Relaxed structures from a DFT study of SiH3SiH2 adsorbed on Si-terminated C54-TiSi2(111) precovered with 8.8 Br per nm²

They can include metastable forms and reference structures, such as a clean host or a free molecule. Learned potentials proposed many of the starting structures, and made any amorphous part.

A slab (Br12H5Si50Ti24), relaxed in rev-vdW-DF2 with the first 30 atoms held:
91
Lattice="11.8869 0 0 -3.2621 11.4608 0 0 0 25" pbc="T T F"
Si 0.07 2.651 6
Si 6.014 2.651 6
Si 2.945 6.471 6
Si 8.889 6.471 6
Si -0.123 10.292 6
Si 5.82 10.292 6
Si 3.042 1.896 6.934
Si 8.986 1.896 6.934
Si -0.026 5.716 6.934
Si 5.917 5.716 6.934
Si 2.849 9.536 6.934
Si 8.792 9.536 6.934
Ti 5.072 0.384 7.256
Ti 11.016 0.384 7.256
Ti 2.004 4.204 7.256
Ti 7.947 4.204 7.256
Ti -1.065 8.024 7.256
Ti 4.879 8.024 7.256
Ti -0.968 3.448 8.19
Ti 4.975 3.448 8.19
Ti 1.907 7.269 8.19
Ti 7.85 7.269 8.19
Ti -1.162 11.089 8.19
Ti 4.782 11.089 8.19
Si 1.062 1.936 8.512
Si 7.005 1.936 8.512
Si 3.937 5.757 8.512
Si 9.88 5.757 8.512
Si 0.868 9.577 8.512
Si 6.812 9.577 8.512
Si 9.909 1.214 9.449
Si 0.943 5.048 9.43
Si 6.874 5.052 9.392
Si 3.836 8.855 9.398
Si 3.958 1.193 9.475
Si -2.129 8.818 9.474
Si 2.9 3.499 9.672
Si 8.816 3.467 9.68
Si -0.142 7.262 9.733
Si 5.779 7.27 9.68
Si 2.681 11.1 9.686
Si 8.626 11.095 9.718
Si 6.002 2.729 10.519
Si 0.032 2.695 10.557
Si 2.905 6.446 10.646
Si 5.709 10.4 10.557
Si 8.802 6.497 10.654
Si -0.209 10.273 10.742
Ti -1.093 4.934 10.883
Ti 1.848 8.841 10.908
Ti 4.955 4.952 11.049
Ti 7.649 8.751 11.045
Ti 7.925 1.2 11.127
Ti 2.027 1.166 11.253
Ti 1.838 4.237 11.884
Ti 4.724 7.995 11.879
Ti 4.947 0.339 11.986
Si 3.97 2.763 11.995
Ti 7.897 4.193 11.974
Ti -1.118 7.882 12.015
Ti 10.892 0.377 12.114
Si 9.961 2.744 12.121
Si 6.769 6.457 12.113
Si -2.318 10.178 12.078
Si 3.687 10.315 12.162
Si 1.626 6.968 12.508
Si 6.079 9.866 12.885
Si 0.438 2.349 13.099
Si 6.166 2.581 13.078
Br -0.223 5.489 13.237
Si 8.659 7.078 13.295
Br 3.013 0.627 13.705
H 10.166 1.155 13.849
Br 3.295 4.303 13.971
Si 1.98 10.007 13.992
H 7.815 0.887 14.143
Br 9.029 3.813 14.302
Si 9.103 0.174 14.4
Br -0.39 8.725 14.444
Br 8.786 10.653 14.366
Br 4.734 7.402 14.53
Si 2.421 7.766 14.531
Br 0.453 2.588 15.406
Br 5.969 2.77 15.386
Br 8.2 7.221 15.544
Br 2.245 10.84 16.109
Br 1.889 6.856 16.516
Si 6.187 11.213 16.702
H 5.84 9.789 16.972
H 10.851 0.039 17.11
H 8.502 0.666 17.404

A slab (Br12H5Si50Ti24), relaxed in rev-vdW-DF2 with the first 30 atoms held:
91
Lattice="11.8869 0 0 -3.2621 11.4608 0 0 0 25" pbc="T T F"
Si 0.07 2.651 6
Si 6.014 2.651 6
Si 2.945 6.471 6
Si 8.889 6.471 6
Si -0.123 10.292 6
Si 5.82 10.292 6
Si 3.042 1.896 6.934
Si 8.986 1.896 6.934
Si -0.026 5.716 6.934
Si 5.917 5.716 6.934
Si 2.849 9.536 6.934
Si 8.792 9.536 6.934
Ti 5.072 0.384 7.256
Ti 11.016 0.384 7.256
Ti 2.004 4.204 7.256
Ti 7.947 4.204 7.256
Ti -1.065 8.024 7.256
Ti 4.879 8.024 7.256
Ti -0.968 3.448 8.19
Ti 4.975 3.448 8.19
Ti 1.907 7.269 8.19
Ti 7.85 7.269 8.19
Ti -1.162 11.089 8.19
Ti 4.782 11.089 8.19
Si 1.062 1.936 8.512
Si 7.005 1.936 8.512
Si 3.937 5.757 8.512
Si 9.88 5.757 8.512
Si 0.868 9.577 8.512
Si 6.812 9.577 8.512
Si 9.917 1.231 9.413
Si 0.924 5.048 9.401
Si 6.862 5.018 9.41
Si -2.133 8.797 9.43
Si 3.802 8.881 9.434
Si 3.942 1.236 9.471
Si 8.629 11.117 9.65
Si 2.883 3.518 9.692
Si 8.851 3.483 9.69
Si -0.201 7.287 9.693
Si 5.787 7.271 9.701
Si 2.699 11.167 9.7
Si 2.985 6.652 10.486
Si 0.014 2.664 10.572
Si 5.996 2.723 10.631
Si -0.094 10.329 10.744
Si 5.802 10.375 10.688
Si 8.799 6.435 10.765
Ti 7.71 8.72 10.93
Ti -1.012 4.941 11.01
Ti 7.969 1.17 11.052
Ti 4.91 5.042 11.061
Ti 1.857 8.832 11.234
Ti 2.01 1.139 11.265
Si -2.257 10.196 11.787
Ti 10.932 0.307 11.936
Ti 5.003 0.501 11.945
Si 1.034 6.581 11.919
Si 3.758 10.277 11.901
Si 3.95 2.859 11.979
Ti 1.756 4.15 12.007
Ti 7.884 4.153 11.955
Ti -1.257 7.807 12.041
Ti 4.79 7.958 11.972
Si 9.941 2.623 12.152
Si 6.804 6.428 12.201
Si 3.196 6.169 12.936
Si 0.34 2.249 13.122
Si 5.865 3.268 13.255
Si 7.077 8.95 13.346
Br 7.199 0.46 13.622
Br -0.5 5.516 13.571
Si 8.582 7.133 13.632
Br 3.11 0.59 13.679
Si 1.468 9.095 14.018
Br 8.85 3.546 14.299
Br 7.364 11.026 14.449
Br 2.802 4.198 14.472
Br -0.902 8.931 14.453
Br 5.169 8.354 14.58
Br 1.995 7.241 15.378
Br 0.28 2.246 15.453
Si 5.711 3.105 15.682
Br 1.92 10.509 15.838
Br 8.54 6.705 15.9
H 4.442 2.383 16.003
H 5.561 4.541 16.101
H 8.127 1.027 16.421
Si 7.395 2.166 17.048
H 8.376 3.219 17.447
H 6.703 1.658 18.274

A slab (Br12H5Si50Ti24), relaxed in rev-vdW-DF2 with the first 30 atoms held:
91
Lattice="11.8869 0 0 -3.2621 11.4608 0 0 0 25" pbc="T T F"
Si 0.07 2.651 6
Si 6.014 2.651 6
Si 2.945 6.471 6
Si 8.889 6.471 6
Si -0.123 10.292 6
Si 5.82 10.292 6
Si 3.042 1.896 6.934
Si 8.986 1.896 6.934
Si -0.026 5.716 6.934
Si 5.917 5.716 6.934
Si 2.849 9.536 6.934
Si 8.792 9.536 6.934
Ti 5.072 0.384 7.256
Ti 11.016 0.384 7.256
Ti 2.004 4.204 7.256
Ti 7.947 4.204 7.256
Ti -1.065 8.024 7.256
Ti 4.879 8.024 7.256
Ti -0.968 3.448 8.19
Ti 4.975 3.448 8.19
Ti 1.907 7.269 8.19
Ti 7.85 7.269 8.19
Ti -1.162 11.089 8.19
Ti 4.782 11.089 8.19
Si 1.062 1.936 8.512
Si 7.005 1.936 8.512
Si 3.937 5.757 8.512
Si 9.88 5.757 8.512
Si 0.868 9.577 8.512
Si 6.812 9.577 8.512
Si 9.924 1.255 9.424
Si 0.903 5.035 9.402
Si 6.841 4.997 9.387
Si -2.124 8.843 9.426
Si 3.776 8.774 9.409
Si 3.917 1.246 9.454
Si 2.62 11.252 9.62
Si 2.931 3.515 9.679
Si 8.848 3.485 9.75
Si -0.169 7.286 9.699
Si 5.776 7.278 9.716
Si 8.636 11.118 9.659
Si -0.015 2.665 10.53
Si 8.825 6.44 10.559
Si 5.977 2.738 10.693
Si 2.881 6.482 10.654
Si -0.161 10.324 10.711
Si 5.946 10.422 10.783
Ti 4.906 5.04 11.02
Ti 7.958 1.182 11.075
Ti 7.801 8.732 11.061
Ti 1.798 8.783 11.071
Ti -1.012 4.945 11.166
Ti 2.027 1.228 11.264
Si 3.74 10.257 11.503
Ti 1.89 4.239 11.838
Ti -1.295 7.939 11.925
Si -2.241 10.338 11.859
Ti 4.92 0.342 11.96
Ti 11.016 0.451 11.952
Si 6.9 6.414 12.006
Si 0.891 6.555 11.992
Ti 4.712 7.925 11.962
Si 3.983 2.833 12.113
Ti 7.893 4.15 12.076
Si 9.879 2.621 12.3
Si 0.32 2.663 13.048
Si 6.841 9.842 13.119
Br 10.042 5.788 13.418
Si 2.471 7.77 13.386
Si 8.187 7.762 13.406
Si 5.877 3.177 13.493
Br 6.911 0.792 13.608
Br 4.807 5.906 13.699
Br 2.955 0.718 13.758
H 2.284 4.451 13.763
Si 1.387 9.805 13.81
Br -0.753 8.884 14.364
Br 5.016 9.258 14.42
Br 8.883 3.171 14.521
Si 1.807 5.765 14.482
Br 7.896 11.296 14.621
H 0.336 5.735 14.72
Br 0.496 2.752 15.407
Br 8.032 7.511 15.645
Br 5.369 3.179 15.742
Br 1.906 10.387 15.983
Si 2.721 5.828 16.665
H 4.064 6.476 16.672
H 2.776 4.486 17.309
H 1.748 6.702 17.392

A slab (Br12H5Si50Ti24), relaxed in rev-vdW-DF2 with the first 30 atoms held:
91
Lattice="11.8869 0 0 -3.2621 11.4608 0 0 0 25" pbc="T T F"
Si 0.07 2.651 6
Si 6.014 2.651 6
Si 2.945 6.471 6
Si 8.889 6.471 6
Si -0.123 10.292 6
Si 5.82 10.292 6
Si 3.042 1.896 6.934
Si 8.986 1.896 6.934
Si -0.026 5.716 6.934
Si 5.917 5.716 6.934
Si 2.849 9.536 6.934
Si 8.792 9.536 6.934
Ti 5.072 0.384 7.256
Ti 11.016 0.384 7.256
Ti 2.004 4.204 7.256
Ti 7.947 4.204 7.256
Ti -1.065 8.024 7.256
Ti 4.879 8.024 7.256
Ti -0.968 3.448 8.19
Ti 4.975 3.448 8.19
Ti 1.907 7.269 8.19
Ti 7.85 7.269 8.19
Ti -1.162 11.089 8.19
Ti 4.782 11.089 8.19
Si 1.062 1.936 8.512
Si 7.005 1.936 8.512
Si 3.937 5.757 8.512
Si 9.88 5.757 8.512
Si 0.868 9.577 8.512
Si 6.812 9.577 8.512
Si 9.885 1.217 9.435
Si 0.941 5.045 9.443
Si 6.865 5.038 9.366
Si 3.831 8.837 9.406
Si 3.946 1.21 9.472
Si -2.103 8.853 9.455
Si 2.907 3.507 9.713
Si 8.833 3.487 9.674
Si -0.142 7.266 9.722
Si 5.767 7.271 9.685
Si 2.671 11.107 9.675
Si 8.618 11.125 9.733
Si 5.966 2.725 10.52
Si 0.056 2.7 10.555
Si 2.846 6.43 10.605
Si 8.984 6.568 10.627
Si -0.217 10.312 10.727
Si 5.715 10.383 10.687
Ti -1.06 4.911 10.941
Ti 1.799 8.818 10.857
Ti 7.691 8.782 11.008
Ti 7.887 1.185 11.101
Ti 4.979 4.988 11.051
Ti 2.034 1.208 11.261
Si 6.959 6.51 11.912
Ti 4.661 7.928 11.906
Ti 4.928 0.355 11.967
Si 9.937 2.671 12.006
Ti 7.919 4.164 12.004
Ti 1.852 4.268 12.008
Ti -1.04 7.952 12.025
Ti 10.841 0.32 12.121
Si 3.986 2.84 12.059
Si -2.306 10.209 12.085
Si 3.649 10.283 12.057
Si 1.823 7.044 12.597
Si 6.328 9.503 13.003
Si 0.263 2.435 13.113
Si 6.189 2.468 13.06
Br -0.306 5.638 13.254
Si 8.631 7.541 13.258
Br 5.241 5.991 13.57
Br 2.992 0.719 13.681
H 9.824 1.023 13.75
Si 3.229 8.286 14.031
Si 1.769 10.09 14.099
H 7.686 0.168 14.32
Br 8.703 4.251 14.341
Br -3.009 10.854 14.347
Br 2.765 4.173 14.364
Br -0.293 8.822 14.491
Si 5.876 11.283 14.464
Br 5.919 2.636 15.338
Br -0.08 2.645 15.412
Br 7.871 7.671 15.441
Br 3.658 7.528 16.13
Br 1.903 10.858 16.237
Si 6.321 11.232 16.781
H 7.748 11.017 17.139
H 9.099 1.09 17.286
H 5.47 10.131 17.317

A slab (Br12Si48Ti24), relaxed in rev-vdW-DF2 with the first 30 atoms held:
84
Lattice="11.8869 0 0 -3.2621 11.4608 0 0 0 25" pbc="T T F"
Si 0.07 2.651 6
Si 6.014 2.651 6
Si 2.945 6.471 6
Si 8.889 6.471 6
Si -0.123 10.292 6
Si 5.82 10.292 6
Si 3.042 1.896 6.934
Si 8.986 1.896 6.934
Si -0.026 5.716 6.934
Si 5.917 5.716 6.934
Si 2.849 9.536 6.934
Si 8.792 9.536 6.934
Ti 5.072 0.384 7.256
Ti 11.016 0.384 7.256
Ti 2.004 4.204 7.256
Ti 7.947 4.204 7.256
Ti -1.065 8.024 7.256
Ti 4.879 8.024 7.256
Ti -0.968 3.448 8.19
Ti 4.975 3.448 8.19
Ti 1.907 7.269 8.19
Ti 7.85 7.269 8.19
Ti -1.162 11.089 8.19
Ti 4.782 11.089 8.19
Si 1.062 1.936 8.512
Si 7.005 1.936 8.512
Si 3.937 5.757 8.512
Si 9.88 5.757 8.512
Si 0.868 9.577 8.512
Si 6.812 9.577 8.512
Si 3.931 1.228 9.442
Si 9.905 1.226 9.412
Si 0.907 5.03 9.414
Si 6.846 5.009 9.393
Si -2.119 8.828 9.434
Si 3.795 8.825 9.416
Si 2.908 3.517 9.71
Si 8.833 3.479 9.733
Si -0.169 7.279 9.72
Si 5.787 7.283 9.729
Si 8.637 11.096 9.675
Si 2.662 11.183 9.661
Si -0.07 2.663 10.438
Si 8.773 6.398 10.635
Si 2.833 6.531 10.574
Si 5.983 2.721 10.672
Si -0.179 10.339 10.719
Si 5.895 10.38 10.798
Ti 7.963 1.167 11.045
Ti 4.881 5.041 10.997
Ti 1.802 8.841 11.034
Ti 7.814 8.729 11.093
Ti 1.991 1.215 11.209
Ti -1.017 4.957 11.159
Si 3.753 10.253 11.721
Ti -1.275 7.962 11.936
Si -2.252 10.356 11.897
Ti 4.937 0.335 11.955
Ti 10.973 0.437 11.963
Si 4 2.728 12.021
Ti 7.812 4.131 12.023
Ti 2.043 4.322 11.99
Ti 4.666 7.889 11.966
Si 0.898 6.558 12.058
Si 6.837 6.418 12.153
Si 9.823 2.659 12.27
Si 0.277 2.657 12.761
Si 6.798 9.734 13.151
Si 5.768 3.39 13.409
Si 2.301 7.768 13.415
Br 4.032 5.631 13.494
Br -1.576 5.863 13.517
Si 8.275 7.695 13.451
Br 7.081 0.526 13.57
Br 2.979 0.801 13.742
Si 1.357 9.859 13.863
Br -0.818 9.044 14.369
Br 8.829 3.228 14.458
Br 5.11 8.834 14.519
Br 7.684 11.378 14.643
Br 1.22 3.756 14.661
Br 5.419 3.254 15.678
Br 8.231 7.548 15.719
Br 1.907 10.463 16.012
